Relaxed point defects in BaPbSe2 (Fd-3m)

Each is one defect in a periodic cell, named by the atoms that it adds and removes. Nearby atoms may have rearranged, and its site needn't be the most stable one. Unless it was free, the lattice is the bulk crystal's, which may come from another functional.

K in place of one Ba atom (Ba15KPb16Se32, charge -1), relaxed in r2SCAN:
64
Lattice="0 12.8362 0 -12.8362 0 0 0 0 12.8362" pbc="T T T"
Pb -9.604 3.226 0.012
Se -3.264 6.481 0.026
Se -6.351 9.569 0.03
Se -9.686 0.06 0.054
Se -12.773 3.146 0.054
Se -12.775 0.057 3.147
Se -6.325 6.505 3.123
Se -3.266 9.562 3.138
Pb -9.604 0.022 3.225
Pb -12.817 3.224 3.228
Se -9.673 3.155 3.153
Pb -3.238 6.418 3.239
Ba -12.834 9.625 3.213
Pb -6.417 9.593 3.236
Ba -3.205 12.832 3.213
Ba -6.407 3.259 3.253
Se -3.134 3.269 3.267
Ba -9.572 6.421 3.253
Se -0.025 6.355 3.263
Se -9.562 9.693 3.269
Se -6.476 12.808 3.263
Se -0.022 3.266 6.349
Se -3.122 6.321 6.323
Se -6.51 9.711 6.329
Pb -6.412 0 6.418
Ba 0 -0.001 6.413
Pb -3.239 3.241 6.417
Ba -9.573 3.259 6.42
Pb -12.829 6.417 6.417
K -6.416 6.418 6.413
Pb -9.586 9.594 6.416
Ba -3.255 9.578 6.406
Se -9.565 12.811 6.351
Se -3.264 0.024 6.48
Se -6.318 3.126 6.503
Se -9.708 6.513 6.503
Se -12.808 9.567 6.482
Se -6.352 0.028 9.567
Se -3.266 3.138 9.561
Ba -12.834 3.214 9.618
Pb -6.414 3.241 9.591
Pb -9.592 6.421 9.592
Ba -3.25 6.407 9.578
Se -12.804 6.48 9.567
Se -9.694 9.564 9.563
Ba -6.427 9.584 9.583
Pb -0.012 9.604 9.602
Ba -9.616 12.831 9.624
Pb -3.228 12.818 9.6
Se -9.561 3.27 9.693
Se -6.503 6.33 9.706
Se -3.154 9.678 9.676
Se -0.055 12.777 9.684
Ba -3.209 3.213 12.831
Se -6.478 3.267 12.803
Se -9.567 6.353 12.802
Pb -6.412 6.418 12.834
Ba 0 6.417 12.831
Ba -9.619 9.628 12.831
Pb -3.222 9.606 12.818
Se -0.057 9.686 12.778
Pb -12.833 12.834 12.832
Ba -6.421 12.833 12.829
Se -3.144 12.777 12.775

K in place of one Ba atom (Ba15KPb16Se32, charge +1), loosely relaxed in r2SCAN:
64
Lattice="0 12.8362 0 -12.8362 0 0 0 0 12.8362" pbc="T T T"
Se -9.708 0.086 0.019
Se -12.811 3.142 0.027
Ba -3.247 3.179 0.029
Se -6.521 3.258 0.026
Pb -3.265 9.652 0.016
Ba -6.437 12.83 0.038
Se -3.354 6.454 0.108
Se -6.382 9.554 0.079
Ba -10.022 6.354 2.84
Se -12.827 0.084 3.13
Se -9.752 3.136 3.098
Pb -9.668 0.009 3.173
Pb -0.057 3.101 3.205
Se -0.348 6.394 3.174
Se -3.346 9.54 3.168
Se -9.64 9.72 3.204
Ba -0.081 9.67 3.181
Ba -3.269 12.823 3.23
Ba -6.476 3.289 3.309
Se -3.205 3.255 3.31
Pb -3.158 6.43 3.256
Se -6.533 12.807 3.303
Pb -6.547 9.731 3.361
Se -7.098 6.559 4.016
Se -8.806 6.561 5.745
Se -12.811 3.261 6.319
Pb -9.473 9.727 6.29
Se -9.531 12.808 6.311
Pb -3.186 3.111 6.443
Ba -9.527 3.292 6.373
Se -2.832 6.362 6.398
Ba -3.191 9.625 6.431
Se -6.452 9.756 6.38
Ba -12.798 12.83 6.401
Pb -6.366 0.022 6.472
Se -3.233 0.06 6.499
Pb -0.046 6.442 6.455
Se -12.752 9.551 6.455
Se -6.27 3.11 6.567
K -5.938 6.323 6.886
Se -12.733 6.454 9.484
Se -9.67 9.537 9.498
Se -6.341 0.059 9.605
Pb -6.396 3.11 9.646
Se -3.244 3.125 9.596
Ba -12.812 3.177 9.594
Se -9.531 3.254 9.642
Ba -6.408 9.627 9.642
Pb -12.821 9.652 9.575
Ba -9.61 12.822 9.577
Pb -3.191 12.824 9.648
Pb -9.585 6.431 9.692
Ba -3.17 6.399 9.669
Se -3.139 9.664 9.7
Se -0.052 12.745 9.676
Se -6.443 6.364 9.993
Se -9.662 6.394 12.508
Ba -0.116 6.424 12.724
Pb -0.041 0.002 12.798
Pb -9.636 3.102 12.786
Pb -6.389 6.44 12.79
Ba -9.654 9.672 12.764
Se -0.083 9.681 12.753
Se -3.161 12.745 12.786

K in place of one Ba atom (Ba15KPb16Se32, atomic moments summing to 0.6 μB), relaxed in r2SCAN:
64
Lattice="0 12.8362 0 -12.8362 0 0 0 0 12.8362" pbc="T T T"
Pb -9.608 3.218 0.005
Se -3.266 6.477 0.036
Se -6.352 9.567 0.032
Se -9.689 0.066 0.06
Se -12.772 3.15 0.059
Se -12.772 0.065 3.148
Se -6.317 6.499 3.12
Se -3.265 9.568 3.129
Pb -9.608 0.016 3.2
Ba -3.213 0.001 3.198
Pb -12.819 3.21 3.202
Se -9.676 3.16 3.151
Ba -6.399 3.248 3.232
Ba -9.567 6.434 3.227
Pb -3.237 6.419 3.183
Ba -12.833 9.632 3.196
Pb -6.41 9.615 3.21
Se -3.132 3.271 3.265
Se -0.029 6.358 3.294
Se -9.564 9.701 3.267
Se -6.478 12.797 3.272
Se -0.039 3.299 6.349
Se -3.033 6.336 6.319
Se -6.494 9.747 6.329
Ba -12.835 0.002 6.414
Pb -6.418 -0.001 6.41
Ba -9.585 3.233 6.425
Pb -3.227 3.189 6.411
K -6.422 6.418 6.417
Pb 0.001 6.41 6.403
Pb -9.61 9.644 6.407
Ba -3.244 9.603 6.394
Se -9.552 12.792 6.353
Se -3.277 0.044 6.473
Se -6.332 3.088 6.492
Se -9.805 6.501 6.502
Se -12.788 9.536 6.474
Se -6.354 0.041 9.549
Se -12.796 6.483 9.536
Ba -9.624 0.003 9.627
Se -3.268 3.136 9.557
Pb -6.416 3.22 9.618
Ba 0.001 3.207 9.625
Pb -9.607 6.416 9.643
Ba -3.256 6.403 9.597
Se -9.7 9.566 9.557
Ba -6.428 9.59 9.589
Pb -0.009 9.619 9.621
Pb -3.216 12.82 9.621
Se -9.565 3.27 9.694
Se -6.508 6.339 9.717
Se -3.154 9.677 9.668
Se -0.059 12.773 9.678
Pb -12.832 0 12.826
Ba -3.213 3.207 12.831
Se -6.48 3.268 12.785
Se -9.569 6.357 12.785
Pb -6.413 6.422 12.824
Ba 0 6.419 12.834
Ba -9.619 9.628 12.834
Pb -3.223 9.623 12.815
Se -0.059 9.687 12.764
Ba -6.415 12.835 12.834
Se -3.144 12.77 12.764

K in place of one Ba atom (Ba15KPb16Se32, charge +2, atomic moments summing to 0.6 μB), relaxed in r2SCAN:
64
Lattice="0 12.8362 0 -12.8362 0 0 0 0 12.8362" pbc="T T T"
Se -9.712 0.083 0.027
Se -12.798 3.134 0.04
Ba -3.232 3.18 0.018
Pb -3.245 9.648 0.007
Ba -6.44 12.817 0.031
Se -3.343 6.462 0.113
Se -6.407 9.549 0.092
Ba -9.968 6.384 2.892
Pb -9.696 0.033 3.145
Se -12.82 0.087 3.129
Se -9.747 3.155 3.099
Pb -0.057 3.113 3.172
Pb -3.142 6.439 3.243
Se -0.318 6.393 3.18
Se -3.344 9.547 3.157
Se -9.645 9.738 3.2
Ba -0.086 9.677 3.158
Ba -3.255 12.829 3.21
Ba -6.475 3.309 3.256
Se -3.194 3.257 3.301
Pb -6.557 9.753 3.263
Se -6.528 12.814 3.333
Se -7.03 6.596 4.093
Se -8.742 6.589 5.818
Se -0.018 3.24 6.329
Pb -9.574 9.745 6.279
Se -9.504 12.806 6.317
Pb -3.082 3.108 6.421
Ba -9.578 3.298 6.371
Se -2.825 6.379 6.405
Se -12.739 9.55 6.431
Ba -3.176 9.624 6.419
Se -6.472 9.942 6.359
Ba -12.807 12.821 6.399
Pb -6.372 0.01 6.464
Se -3.278 0.071 6.488
Se -6.316 2.88 6.517
Pb -0.038 6.453 6.465
K -5.894 6.064 6.935
Se -12.728 6.462 9.499
Se -9.681 9.54 9.5
Se -6.349 0.07 9.563
Se -3.257 3.137 9.581
Ba -12.82 3.181 9.605
Pb -12.832 9.648 9.598
Ba -9.627 12.822 9.593
Se -9.537 3.252 9.651
Pb -9.595 6.44 9.709
Ba -3.153 6.411 9.689
Ba -6.419 9.623 9.656
Se -3.152 9.672 9.685
Pb -3.176 12.833 9.664
Se -0.063 12.752 9.67
Pb -6.416 3.109 9.753
Se -6.436 6.378 10.005
Se -9.655 6.387 12.537
Ba -0.108 6.414 12.732
Se -0.107 9.674 12.73
Pb -9.668 3.112 12.784
Se -6.509 3.235 12.815
Pb -6.378 6.452 12.793
Ba -9.679 9.673 12.759
Se -3.168 12.75 12.774
Pb -0.048 12.835 12.79
